Relaxed structures from a DFT study of B on N's site in InAl7N8 (Cm)

They can include metastable forms and reference structures, such as a clean host or a free molecule. Learned potentials proposed many of the starting structures, and made any amorphous part.

A periodic cell (Al56BIn8N63, charge +3, atomic moments summing to 0.5 μB), relaxed in r2SCAN:
128
Lattice="-10.1702 -6.3149 -0.003 10.1702 -6.3149 0.003 0.0301 -6.3149 10.9582" pbc="T T T"
N -2.894 -9.563 0.042
Al 0.016 -9.482 0.03
In -5.007 -9.434 0.004
N 1.928 -9.445 0.017
N -7.902 -6.356 0.021
In 0.03 -6.355 0.024
N 2.132 -6.31 0.015
Al 5.099 -6.296 0.041
N 7.079 -6.346 0.041
N -2.92 -3.158 0.022
N 1.893 -3.212 0.003
B -3.713 -6.686 0.445
N -4.882 -7.402 0.835
Al -2.494 -11.12 0.994
Al 2.456 -10.926 1.045
Al -8.265 -7.961 0.965
Al 2.584 -7.875 0.968
Al 7.699 -7.897 0.974
N 4.459 -7.747 1.02
N 4.463 -4.79 1.012
N -5.861 -4.711 1.046
Al -2.518 -4.656 1.039
N -0.676 -4.668 1.023
Al 2.578 -4.748 0.965
N -0.462 -1.692 0.998
N -0.596 -10.945 1.052
N -0.548 -8.05 1.068
Al -2.349 -8.196 1.174
Al -5.055 -11.055 2.761
N -3.138 -11.085 2.79
Al 0.007 -11.051 2.817
Al 5.051 -11.055 2.757
N 1.904 -11.034 2.821
N -8.287 -7.916 2.786
Al 0.065 -7.93 2.821
N 1.962 -7.914 2.783
Al 5.101 -7.868 2.762
N 7.041 -7.894 2.763
Al -4.938 -7.839 2.799
N -3.197 -4.797 2.771
Al 0.021 -4.737 2.773
N 1.931 -4.711 2.758
N -3.064 -7.94 2.892
Al 10.121 -7.921 2.85
N -5.783 -6.336 3.478
N 4.41 -6.297 3.52
N -0.725 -3.19 3.526
Al -7.547 -9.47 3.644
N -0.67 -9.492 3.563
N -5.625 -9.425 3.605
Al -2.49 -12.649 3.689
N -0.574 -12.643 3.7
Al 2.503 -12.638 3.668
Al 2.622 -9.464 3.689
N 4.541 -9.465 3.682
Al 7.563 -9.487 3.685
Al -2.435 -6.333 3.702
N -0.532 -6.321 3.677
Al 2.521 -6.308 3.661
Al -2.539 -9.534 3.751
In -5.067 -12.626 5.484
N -2.955 -12.646 5.514
Al 0.006 -12.642 5.545
N 1.957 -12.632 5.511
In 5.107 -12.613 5.471
In -10.135 -9.476 5.477
N -8.025 -9.458 5.464
Al -5.083 -9.451 5.505
N -3.139 -9.491 5.548
In 0.048 -9.49 5.52
N 2.151 -9.483 5.504
Al 5.083 -9.47 5.534
N 7.029 -9.481 5.524
N -2.954 -6.314 5.502
Al 0.015 -6.317 5.527
N 1.964 -6.313 5.512
Al -2.521 -14.23 6.432
Al 2.579 -14.206 6.437
Al -2.518 -11.058 6.433
Al 2.58 -11.058 6.446
Al 7.649 -11.057 6.448
Al -7.601 -11.032 6.406
Al -2.521 -7.892 6.442
Al 2.572 -7.904 6.422
N -0.645 -14.109 6.516
N -0.644 -11.184 6.519
N -5.728 -10.915 6.465
N 4.454 -10.934 6.515
N -5.714 -7.992 6.486
N 4.447 -8.004 6.505
N -0.647 -7.785 6.484
N -0.646 -4.848 6.482
Al 0.032 -14.205 8.243
N 1.937 -14.182 8.248
Al 5.101 -14.211 8.232
Al 0.03 -11.081 8.24
N -8.27 -11.041 8.219
Al -5.107 -11.007 8.208
Al 10.168 -11.046 8.208
Al -0.011 -7.902 8.211
N 1.893 -7.908 8.226
Al 5.066 -7.893 8.243
N -3.182 -14.234 8.289
N 1.934 -11.078 8.254
N -3.184 -11.039 8.254
Al 5.108 -11.022 8.254
N 7.023 -11.026 8.265
N -3.153 -7.917 8.254
Al -2.531 -12.627 8.943
Al -7.654 -12.636 8.982
N -0.695 -12.64 9.037
N -5.768 -9.459 9.005
N -0.673 -6.316 8.968
Al 2.514 -15.773 9.127
N -5.753 -12.593 9.058
Al 2.635 -12.63 9.142
Al 7.59 -12.634 9.126
Al -2.481 -9.474 9.124
N -0.571 -9.493 9.127
Al 2.508 -9.485 9.121
N 4.398 -9.442 9.051
Al -2.446 -15.807 9.16
N -0.541 -15.788 9.157
N 4.557 -12.616 9.16
In 0.001 -18.871 10.891
In 5.149 -15.744 10.95
Al -5.896 -12.48 10.906
Al -0.044 -9.56 10.94

A periodic cell (Al56BIn8N63, charge +4), relaxed in r2SCAN:
128
Lattice="-10.1702 -6.3149 -0.003 10.1702 -6.3149 0.003 0.0301 -6.3149 10.9582" pbc="T T T"
N -2.969 -9.464 0.005
Al 0.016 -9.481 0.015
N 1.93 -9.451 0.022
N -7.934 -6.315 0.001
Al -5.875 -6.315 0.017
N 2.135 -6.315 0.009
Al 5.07 -6.315 0.037
N 7.029 -6.315 0.038
N -2.969 -3.166 0.006
N 1.931 -3.179 0.023
Al 0.015 -3.149 0.015
Al -2.521 -11.071 0.945
Al 7.649 -7.873 0.948
Al 2.464 -10.971 1.003
N -0.634 -10.935 1.007
Al -2.388 -8.05 0.971
Al -7.706 -7.974 1
N -0.587 -8.01 1.025
Al 2.571 -7.88 0.959
N -5.813 -7.82 1.041
N 4.446 -7.785 1.015
N -5.814 -4.809 1.043
N 4.446 -4.844 1.015
Al 2.571 -4.749 0.96
Al -2.388 -4.58 0.97
N -0.586 -4.62 1.024
N -0.635 -1.694 1.008
B -3.268 -6.314 1.921
N -3.221 -7.603 2.676
N -3.221 -5.026 2.676
N -3.172 -11.051 2.754
Al 4.912 -11.076 2.785
Al -0.031 -11.027 2.768
N 1.878 -11.018 2.797
N -8.292 -7.927 2.794
Al -5.257 -7.869 2.781
Al 0.053 -7.907 2.779
N 1.938 -7.909 2.774
Al 5.073 -7.873 2.754
N 6.998 -7.894 2.757
Al 10.139 -7.918 2.771
Al 5.073 -4.757 2.754
Al 0.053 -4.723 2.779
N 1.938 -4.721 2.775
N -0.744 -9.436 3.519
N 4.401 -6.315 3.526
N -0.744 -3.195 3.518
N -5.857 -6.315 3.559
Al -2.496 -12.63 3.658
N -0.585 -12.63 3.668
Al 2.42 -12.63 3.693
Al -2.582 -9.563 3.722
Al -7.579 -9.485 3.675
N -5.636 -9.466 3.671
Al 2.591 -9.46 3.678
N 4.534 -9.478 3.674
Al 7.587 -9.384 3.724
N -0.511 -6.315 3.706
Al 2.52 -6.315 3.669
Al -2.336 -6.315 3.914
N -2.959 -12.63 5.485
Al -0.021 -12.63 5.529
N 1.918 -12.63 5.53
In 5.076 -12.63 5.511
In -10.138 -9.477 5.483
N -8.036 -9.468 5.489
Al -5.114 -9.463 5.535
In 0.032 -9.469 5.487
N 2.134 -9.477 5.492
Al 5.056 -9.482 5.538
N 7.014 -9.505 5.503
N -3.156 -9.44 5.501
N 1.977 -6.315 5.521
In 5.091 -6.315 5.487
N -2.98 -6.315 5.586
Al 0.061 -6.315 5.574
Al -2.532 -14.235 6.388
Al 2.56 -14.205 6.448
Al 2.56 -11.055 6.448
Al -7.597 -11.039 6.433
Al -2.531 -11.026 6.389
Al 2.573 -7.906 6.436
N -0.664 -14.103 6.5
N -0.664 -11.158 6.5
Al 7.655 -11.047 6.495
N -5.722 -10.935 6.496
N 4.438 -10.939 6.513
N -5.733 -8.006 6.51
N 4.448 -8.009 6.499
Al -2.515 -7.896 6.492
N -0.643 -7.782 6.498
N -0.644 -4.848 6.498
N -3.175 -14.238 8.224
Al 0.038 -14.215 8.226
Al 10.172 -11.06 8.241
N -8.262 -11.048 8.23
Al -5.103 -11.029 8.239
N -3.175 -11.021 8.224
Al 0.038 -11.045 8.227
Al 0.002 -7.885 8.238
N 1.909 -7.897 8.233
Al 5.068 -7.916 8.242
N 1.93 -14.189 8.252
Al 5.093 -14.224 8.253
N 1.929 -11.071 8.252
Al 5.093 -11.036 8.253
N 7.014 -11.026 8.276
N -3.156 -7.919 8.273
Al -2.467 -12.63 8.734
Al -7.634 -12.63 9.029
N -0.675 -12.63 9.002
N -5.772 -9.476 9.012
N 4.398 -9.469 9.014
N -0.669 -6.315 9.014
Al -2.463 -15.792 9.127
Al 2.513 -15.78 9.129
N -5.69 -12.63 9.121
Al 2.628 -12.63 9.134
Al 7.602 -12.63 9.149
Al -2.463 -9.467 9.127
Al 2.513 -9.48 9.129
N -0.556 -15.779 9.15
N 4.542 -12.63 9.154
N -0.556 -9.481 9.151
In 0.081 -12.63 10.945
In -10.099 -12.63 10.952
In -5.059 -9.477 10.954
In 5.111 -9.468 10.957

A periodic cell (Al56BIn8N63, charge +4), relaxed in r2SCAN:
128
Lattice="-10.1702 -6.3149 -0.003 10.1702 -6.3149 0.003 0.0301 -6.3149 10.9582" pbc="T T T"
N -2.876 -9.512 0.045
N 1.968 -9.399 0.011
N 7.074 -6.353 0.05
N -7.876 -6.272 0.027
N 2.151 -6.291 0.015
Al 5.094 -6.278 0.043
N -3.074 -3.432 0.042
Al 0.079 -3.174 0.021
N 1.978 -3.15 0.023
B -3.736 -4.886 0.076
N -5.003 -4.961 0.775
Al -2.452 -11.111 0.979
N -0.402 -10.97 0.999
Al 1.922 -10.985 0.968
Al -7.624 -7.978 1.027
N -0.586 -7.998 1.05
Al 7.602 -7.901 1.011
N -5.75 -7.834 1.025
Al 2.552 -7.817 1.008
N 4.484 -4.828 1.026
Al 2.602 -4.734 0.984
N -0.685 -1.774 1.028
N 4.446 -7.71 1.077
N -0.414 -4.616 1.092
Al -2.387 -8.152 1.166
Al -2.148 -4.475 1.366
Al -5.045 -11.062 2.77
N -3.103 -11.074 2.763
N 1.916 -11.022 2.801
N -8.254 -7.91 2.782
Al -5.062 -7.868 2.752
N -3.142 -7.859 2.806
Al 0.07 -7.907 2.818
N 1.963 -7.908 2.797
Al 5.118 -7.875 2.807
N 7.031 -7.907 2.801
Al -4.941 -4.762 2.753
N 2.021 -4.714 2.807
Al 0.007 -1.616 2.795
Al -0.015 -11.043 2.857
N -3.054 -4.74 2.921
Al 0.154 -4.728 2.872
N -5.756 -6.276 3.447
N -0.697 -9.461 3.537
N 4.444 -6.311 3.547
N 4.569 -9.511 3.624
N -0.668 -3.177 3.555
Al -2.467 -12.639 3.69
N -0.556 -12.648 3.682
Al 2.522 -12.622 3.658
Al -7.515 -9.462 3.688
N -5.598 -9.451 3.667
Al -2.576 -9.491 3.719
Al 2.649 -9.476 3.669
Al -2.402 -6.331 3.749
N -0.5 -6.322 3.7
Al 2.565 -6.315 3.696
Al 7.632 -9.434 3.801
In -5.048 -6.304 5.444
In 0.058 -15.774 5.527
In -5.039 -12.625 5.507
N -2.931 -12.632 5.507
Al 0.026 -12.628 5.537
N 1.976 -12.62 5.499
N -8.009 -9.451 5.495
Al -5.07 -9.458 5.523
N -3.123 -9.472 5.533
In 0.063 -9.473 5.498
N 2.172 -9.478 5.484
Al 5.099 -9.484 5.53
N -2.938 -6.326 5.534
N 1.98 -6.315 5.527
N 7.045 -9.456 5.586
Al 0.036 -6.32 5.556
Al 2.593 -14.186 6.434
Al 2.595 -11.051 6.442
Al -7.588 -11.035 6.414
Al -2.494 -11.049 6.417
Al 2.591 -7.905 6.429
Al -2.503 -14.19 6.474
N -0.631 -14.08 6.513
N -0.622 -11.16 6.512
Al 7.667 -11.057 6.47
N -5.719 -10.924 6.481
N 4.472 -10.948 6.5
N -5.699 -7.983 6.484
N 4.465 -8.017 6.491
Al -2.504 -7.902 6.463
N -0.63 -7.792 6.502
N -0.63 -4.849 6.5
Al 0.031 -14.163 8.234
N 1.935 -14.157 8.242
Al 0.047 -11.061 8.242
Al 10.176 -11.054 8.23
N -8.264 -11.04 8.223
Al -5.097 -11.031 8.206
N -3.181 -11.017 8.228
Al 5.124 -11.039 8.238
Al -5.053 -7.892 8.219
Al 0.015 -7.903 8.224
N 1.918 -7.898 8.239
Al 5.096 -7.92 8.229
N -3.157 -14.197 8.312
N 1.951 -11.062 8.255
N 7.042 -11.032 8.284
N -3.137 -7.936 8.295
Al -7.628 -12.618 9.003
N -0.696 -12.609 9.033
N -5.791 -9.465 8.958
N 4.435 -9.475 9.014
N -0.655 -6.322 8.997
Al -2.446 -15.78 9.137
N -0.535 -15.763 9.137
Al 2.487 -15.76 9.071
N -5.715 -12.636 9.069
Al -2.556 -12.571 9.053
Al 2.645 -12.615 9.138
Al 7.613 -12.638 9.136
Al -2.449 -9.506 9.116
Al 2.55 -9.476 9.128
N 4.568 -12.632 9.165
N -0.55 -9.484 9.18
In -4.988 -15.795 10.947
Al 0.012 -15.731 10.935
In 4.838 -15.66 10.933
Al -5.818 -12.688 10.918
In 0.022 -6.448 10.922
In 0.08 -12.627 10.953

A periodic cell (Al28BIn4N31, charge +4), relaxed in r2SCAN:
64
Lattice="-5.0701 6.3149 5.4776 5.0701 6.3149 -5.4776 -5.1002 6.3149 -5.4806" pbc="T T T"
Al -0.007 11.004 -8.145
N -0.702 9.431 -7.389
Al -2.583 9.442 -7.314
Al -2.459 12.558 -7.274
N -0.572 12.603 -7.281
Al -2.632 15.837 -7.287
N -2.829 6.355 -5.464
In 0.1 9.397 -5.474
N -3.137 9.517 -5.5
N 2.23 9.501 -5.478
In -5.064 12.647 -5.457
N -2.955 12.63 -5.481
N -3.21 15.77 -5.485
Al -0.016 12.6 -5.425
Al -5.138 15.756 -5.428
Al -2.509 11.03 -4.574
Al -2.536 14.221 -4.577
N -5.303 8.009 -4.487
Al -3.195 7.962 -4.506
Al 3.03 8.202 -4.457
N -5.735 10.94 -4.477
N -0.639 11.078 -4.495
N -5.773 14.32 -4.46
N -0.013 7.511 -4.435
N -5.726 17.242 -4.428
B 1.335 7.089 -4.167
N 1.925 7.776 -2.86
Al 0.006 11.026 -2.769
N -3.195 4.7 -2.678
Al -0.036 4.743 -2.737
N 1.896 4.742 -2.688
N -3.128 7.922 -2.653
Al -5.114 11.019 -2.735
N -3.186 11.03 -2.746
Al -5.114 14.2 -2.725
N -3.188 14.236 -2.742
Al -5.026 7.876 -2.576
Al -0.113 7.88 -2.595
Al -2.505 12.637 -2.181
N -5.838 9.433 -1.99
Al -7.643 12.642 -1.957
N -0.68 12.622 -2.007
N -0.709 6.29 -1.93
N -5.729 12.601 -1.863
Al -2.461 3.151 -1.842
N -0.56 3.151 -1.846
Al -2.585 6.288 -1.802
Al -2.486 9.514 -1.813
N -0.576 9.487 -1.807
Al 0.06 3.3 -0.078
In 0.002 12.505 -0.082
N -3.149 6.335 0.026
In -5.077 9.466 -0.018
N -2.967 9.545 0.003
Al -5.907 12.558 -0.008
Al -2.5 4.797 0.929
Al -2.54 7.914 0.931
N -5.74 7.763 0.994
Al -7.698 10.955 1.018
N -5.836 11.067 1.037
Al -2.486 10.985 1.068
N -3.178 4.733 2.733
Al -5.061 7.91 2.711
N -3.177 7.898 2.735

A periodic cell (Al28BIn4N31, charge +3, atomic moments summing to 0.5 μB), relaxed in r2SCAN:
64
Lattice="-5.0701 6.3149 5.4776 5.0701 6.3149 -5.4776 -5.1002 6.3149 -5.4806" pbc="T T T"
Al 0.04 11.033 -8.204
N -0.722 9.495 -7.472
Al -2.576 9.429 -7.308
N -0.511 12.632 -7.297
Al -2.354 12.632 -7.171
Al -5.063 9.517 -5.481
N -3.146 9.51 -5.513
In 0.034 9.474 -5.518
N 2.148 9.459 -5.502
In -5.057 12.63 -5.509
Al -5.063 15.746 -5.482
N -3.147 15.754 -5.511
Al -0.375 6.315 -5.373
N -2.94 12.631 -5.446
Al -2.494 11.027 -4.57
Al -2.493 14.234 -4.57
Al -2.592 7.935 -4.543
N -0.736 7.864 -4.479
N -5.622 8.023 -4.495
Al 2.736 8.024 -4.54
N -5.716 10.949 -4.483
N -0.625 11.158 -4.488
N -5.715 14.313 -4.483
N -5.621 17.24 -4.495
B 1.644 6.315 -3.693
Al -0.103 4.767 -2.755
N 1.888 4.977 -2.842
N 1.886 7.653 -2.844
Al -0.104 7.865 -2.755
Al 0.039 11.043 -2.76
N -3.148 4.707 -2.721
Al -5.029 7.914 -2.728
N -3.147 7.925 -2.722
Al -5.077 11.03 -2.741
N -3.15 11.015 -2.748
Al -5.078 14.231 -2.741
N -3.151 14.249 -2.749
Al -2.467 12.632 -2.197
N -0.723 6.316 -1.963
N -5.79 9.452 -1.994
N -0.655 12.632 -1.999
Al -2.449 3.165 -1.852
Al -2.447 9.468 -1.855
Al -7.557 12.632 -1.866
N -0.527 3.168 -1.839
Al -2.599 6.316 -1.838
Al -7.643 9.521 -1.826
N -0.524 9.466 -1.84
N -5.611 12.631 -1.802
Al -5.032 6.317 0.048
N -3.11 6.316 0.016
In -5.034 9.471 -0.039
N -2.92 9.488 -0.027
In -10.101 12.632 -0.05
N -7.983 12.631 -0.022
Al -2.483 4.752 0.924
Al -2.482 7.88 0.922
Al -2.334 10.923 0.936
Al -7.662 11.014 0.936
N -5.694 7.79 0.99
N -5.806 11.082 0.999
N -3.127 4.738 2.731
Al -5.03 7.907 2.717
N -3.127 7.894 2.729

A periodic cell (Al28BIn4N31, charge +4), relaxed in HSE06:
64
Lattice="-5.0701 6.3149 5.4776 5.0701 6.3149 -5.4776 -5.1002 6.3149 -5.4806" pbc="T T T"
Al 0.002 11.037 -8.188
N -0.764 9.498 -7.458
Al -2.603 9.386 -7.27
N -0.539 12.629 -7.261
Al -2.363 12.629 -7.062
Al -5.098 9.511 -5.472
N -3.177 9.496 -5.491
In 0.001 9.467 -5.505
N 2.106 9.452 -5.497
Al -5.098 15.748 -5.472
N -3.177 15.762 -5.492
N -2.998 12.629 -5.378
N -0.737 7.83 -4.476
N -5.646 8.002 -4.492
Al -2.622 7.959 -4.498
Al 2.71 8.04 -4.538
N -5.758 10.936 -4.485
Al -2.54 11.016 -4.537
N -0.672 11.147 -4.481
Al -2.54 14.243 -4.538
N -5.758 14.323 -4.485
N -5.646 17.257 -4.492
B 1.819 6.317 -3.574
N 1.869 5.027 -2.832
N 1.87 7.604 -2.83
Al -0.017 11.035 -2.754
N -3.183 4.704 -2.7
Al -0.171 4.765 -2.735
Al -5.068 7.907 -2.711
N -3.182 7.924 -2.7
Al -0.171 7.865 -2.734
Al -5.131 11.025 -2.745
N -3.2 11.017 -2.722
Al -5.13 14.234 -2.744
N -3.2 14.24 -2.722
Al -2.495 12.629 -2.202
N -5.834 9.445 -1.981
Al -7.641 12.629 -1.96
N -0.684 12.628 -1.962
N -0.755 6.315 -1.948
N -5.715 12.629 -1.869
Al -2.488 3.155 -1.839
N -0.56 3.169 -1.831
Al -2.636 6.314 -1.816
Al -2.489 9.474 -1.837
N -0.561 9.46 -1.829
Al -7.673 9.555 -1.794
N -3.14 6.314 0.034
In -0.006 6.315 -0.008
In -5.07 9.477 -0.028
N -2.965 9.491 -0.017
In -10.086 12.629 -0.036
N -7.924 12.629 -0.04
Al -5.824 12.63 -0.008
Al -5.055 6.314 0.082
Al -2.523 4.741 0.922
Al -2.523 7.887 0.922
Al -2.361 10.904 0.943
N -5.742 7.796 0.997
Al -7.692 10.984 0.979
N -5.808 11.114 1.001
N -3.19 4.719 2.723
Al -5.088 7.907 2.724
N -3.19 7.91 2.723

A periodic cell (Al28BIn4N31, charge +3, net moment 1 μB), relaxed in HSE06:
64
Lattice="-5.0701 6.3149 5.4776 5.0701 6.3149 -5.4776 -5.1002 6.3149 -5.4806" pbc="T T T"
Al -0.02 11.046 -8.059
N -0.726 9.454 -7.423
Al -2.48 12.631 -7.27
N -0.586 12.657 -7.274
Al -2.631 15.793 -7.313
Al -2.601 9.407 -7.223
Al -0.864 6.442 -5.538
In 0.007 9.486 -5.471
N 2.112 9.461 -5.498
N -2.985 12.64 -5.464
N -3.197 15.738 -5.5
N -3.223 9.481 -5.427
Al -2.539 14.219 -4.557
N -0.814 7.896 -4.451
N -5.731 8.022 -4.461
N -5.773 10.95 -4.479
Al -2.561 11.062 -4.539
N -0.687 11.189 -4.484
N -5.75 14.289 -4.485
N -5.438 17.242 -4.463
Al -2.665 7.995 -4.43
Al 2.59 8.038 -4.445
Al -0.042 7.872 -2.767
Al -0.045 11.051 -2.756
N -3.184 4.719 -2.676
Al 0.161 4.799 -2.716
N 1.89 7.85 -2.737
Al -5.109 7.93 -2.676
N -3.22 7.923 -2.653
N -3.213 11.041 -2.692
Al -5.141 11.054 -2.736
Al -5.111 14.231 -2.746
N -3.188 14.251 -2.742
N 2.048 4.698 -2.609
N -0.692 6.291 -2.018
Al -7.686 12.6 -1.966
Al -2.6 12.657 -2.006
N -0.732 12.653 -1.982
N -0.557 3.217 -1.881
N -5.813 9.507 -1.92
N -0.585 9.465 -1.852
N -5.787 12.656 -1.907
Al -2.473 3.168 -1.849
Al -2.584 6.317 -1.826
Al -2.485 9.477 -1.813
In -0.038 0.079 -0.06
Al -0.036 9.359 -0.051
Al -0.038 3.207 0.009
Al -5.1 6.349 0.046
N -3.154 6.299 0.016
In 0.013 6.297 -0.033
N -2.857 9.424 0.034
In -4.975 9.525 -0.023
N -7.935 12.579 0.022
B -3.67 12.192 0.356
N -4.841 11.545 0.804
Al -2.541 4.74 0.927
Al -2.515 7.826 0.953
N -5.727 7.877 0.98
Al -8.315 10.973 0.966
Al -2.243 10.757 1.173
N -3.216 4.716 2.726
Al -5.092 7.929 2.718
N -3.2 7.878 2.756

A periodic cell (Al28BIn4N31, charge +2, net moment 2 μB), relaxed in HSE06:
64
Lattice="-5.0701 6.3149 5.4776 5.0701 6.3149 -5.4776 -5.1002 6.3149 -5.4806" pbc="T T T"
Al -0.047 11.04 -8.066
N -0.724 9.441 -7.417
Al -2.483 12.645 -7.269
N -0.588 12.658 -7.274
Al -2.629 15.795 -7.297
Al -2.602 9.411 -7.238
Al -0.816 6.428 -5.519
N 2.122 9.447 -5.482
In 0.021 9.481 -5.47
N -2.981 12.636 -5.462
N -3.204 15.737 -5.478
N -3.228 9.473 -5.442
B 1.515 6.026 -5.227
N -5.749 8.023 -4.46
N -5.774 10.95 -4.481
Al -2.559 11.054 -4.543
N -0.68 11.188 -4.491
Al -2.537 14.208 -4.537
N -5.747 14.279 -4.479
N -5.457 17.243 -4.465
N -0.817 7.9 -4.443
Al 2.529 7.939 -4.448
Al -2.666 7.987 -4.439
Al 0.18 4.833 -2.758
Al -0.034 7.878 -2.758
Al -0.05 11.059 -2.753
N -3.201 4.71 -2.668
Al -5.12 7.935 -2.683
N -3.226 7.911 -2.66
N 1.888 7.881 -2.679
Al -5.132 11.046 -2.741
N -3.212 11.01 -2.736
Al -5.1 14.221 -2.741
N -3.182 14.225 -2.726
N 2.067 4.706 -2.617
N -0.697 6.297 -2.016
Al -7.681 12.601 -1.95
N -0.74 12.654 -1.989
N -0.556 3.232 -1.899
N -5.811 9.508 -1.917
N -5.785 12.649 -1.902
Al -2.647 12.603 -1.905
Al -2.478 3.153 -1.84
Al -2.59 6.309 -1.825
Al -2.497 9.472 -1.821
N -0.593 9.471 -1.849
In -0.059 0.083 -0.061
Al -0.053 3.2 0.005
N -3.151 6.29 0.021
In 0.018 6.291 -0.036
Al -5.097 6.355 0.044
N -2.853 9.405 0.028
Al -0.051 9.361 -0.043
In -4.975 9.575 -0.012
N -7.925 12.572 0.03
N -4.746 11.57 0.795
Al -2.542 4.722 0.936
Al -2.516 7.824 0.956
N -5.72 7.889 0.967
Al -8.326 10.975 0.973
Al -2.3 10.816 1.113
N -3.217 4.72 2.737
Al -5.103 7.927 2.714
N -3.203 7.874 2.758

A periodic cell (Al28BIn4N31, charge +1, net moment 3 μB), relaxed in HSE06:
64
Lattice="-5.0701 6.3149 5.4776 5.0701 6.3149 -5.4776 -5.1002 6.3149 -5.4806" pbc="T T T"
Al -0.017 11.03 -8.17
N -0.731 9.462 -7.429
Al -2.618 9.446 -7.28
Al -2.511 12.628 -7.306
N -0.598 12.628 -7.298
Al -2.618 15.81 -7.281
N -2.964 6.313 -5.474
Al -5.11 9.492 -5.456
N -3.179 9.471 -5.458
In 0.006 9.456 -5.486
N 2.108 9.504 -5.472
In -5.076 12.628 -5.488
N -2.974 12.628 -5.481
Al -5.11 15.764 -5.456
N -3.179 15.785 -5.458
Al -0.422 6.313 -5.446
B 1.86 6.313 -5.449
Al -0.039 12.628 -5.445
Al -2.539 11.038 -4.564
Al -2.539 14.218 -4.564
Al -2.609 7.919 -4.501
N -5.696 8.019 -4.454
N -5.755 10.949 -4.478
N -0.665 11.149 -4.481
N -5.755 14.307 -4.478
N -5.696 17.237 -4.454
N -0.731 7.822 -4.442
Al 2.628 8.084 -4.402
N -3.186 11.014 -2.753
N -3.186 14.242 -2.754
N -3.19 4.716 -2.692
N 1.896 4.73 -2.684
Al -0.03 4.751 -2.718
Al -5.087 7.912 -2.692
N -3.19 7.911 -2.692
Al -0.03 7.876 -2.718
N 1.896 7.896 -2.684
Al -5.11 11.03 -2.737
Al -0.005 11.047 -2.745
Al -5.11 14.227 -2.737
Al -2.531 12.628 -2.059
N -0.709 6.313 -1.955
N -5.801 9.479 -1.951
N -0.672 12.628 -1.985
Al -7.636 12.628 -1.861
N -0.58 3.148 -1.816
Al -2.493 3.157 -1.827
Al -2.6 6.313 -1.82
Al -2.493 9.469 -1.827
N -0.58 9.478 -1.816
N -5.713 12.628 -1.85
N -3.159 6.313 0.023
N -2.961 9.438 0.006
In -5.064 9.485 -0.008
In -0.014 12.628 -0.009
Al -2.528 4.767 0.948
Al -2.528 7.86 0.948
N -5.735 7.793 0.997
Al -7.679 11.023 0.977
N -5.801 11.119 1.036
Al -2.442 10.857 1.075
Al -5.075 7.894 2.733
N -3.171 4.746 2.753
N -3.171 7.881 2.752

A periodic cell (Al28BIn4N31, net moment 2 μB), relaxed in HSE06:
64
Lattice="-5.0701 6.3149 5.4776 5.0701 6.3149 -5.4776 -5.1002 6.3149 -5.4806" pbc="T T T"
Al -0.001 11.024 -8.167
N -0.729 9.461 -7.423
Al -2.621 9.444 -7.279
Al -2.515 12.628 -7.301
N -0.594 12.628 -7.298
Al -2.621 15.812 -7.28
N -3.026 6.314 -5.478
In 0.017 9.437 -5.476
Al -5.106 9.488 -5.454
N -3.172 9.464 -5.458
N 2.12 9.472 -5.456
In -5.073 12.628 -5.489
N -2.971 12.628 -5.472
Al -5.105 15.769 -5.454
N -3.171 15.793 -5.458
B 1.92 6.314 -5.443
Al -0.039 12.629 -5.444
Al -2.537 11.03 -4.563
Al -2.538 14.226 -4.563
N -0.72 7.788 -4.463
Al -2.599 7.893 -4.514
N -5.762 10.949 -4.49
N -0.661 11.142 -4.49
N -5.762 14.308 -4.491
N -5.669 8.038 -4.436
Al 2.641 7.993 -4.391
N -5.67 17.219 -4.436
N -3.204 11.001 -2.778
N -3.204 14.255 -2.778
N -3.174 4.717 -2.683
N 1.896 4.722 -2.655
Al -0.026 4.753 -2.73
Al -5.071 7.917 -2.688
N -3.174 7.909 -2.685
Al -0.026 7.874 -2.731
N 1.896 7.904 -2.655
Al -5.126 11.031 -2.747
Al -0.026 11.056 -2.742
Al -5.125 14.226 -2.749
N -0.703 6.314 -1.954
Al -2.633 12.628 -2.006
N -0.728 12.628 -1.995
N -5.799 9.48 -1.946
N -5.758 12.629 -1.889
Al -2.497 3.143 -1.82
N -0.584 3.149 -1.82
Al -2.59 6.313 -1.814
Al -2.497 9.482 -1.821
N -0.585 9.477 -1.819
Al -7.655 12.628 -1.848
N -3.158 6.313 0.027
In -5.053 9.505 0.001
N -2.95 9.47 0.022
Al -5.303 12.627 -0.036
In -0.077 12.628 -0.008
Al -2.536 4.749 0.951
N -5.731 7.8 0.989
Al -2.536 7.877 0.95
Al -7.671 11.049 0.965
N -5.791 11.152 1.015
Al -2.431 10.949 1.087
Al -5.096 7.884 2.737
N -3.189 4.745 2.753
N -3.189 7.881 2.752
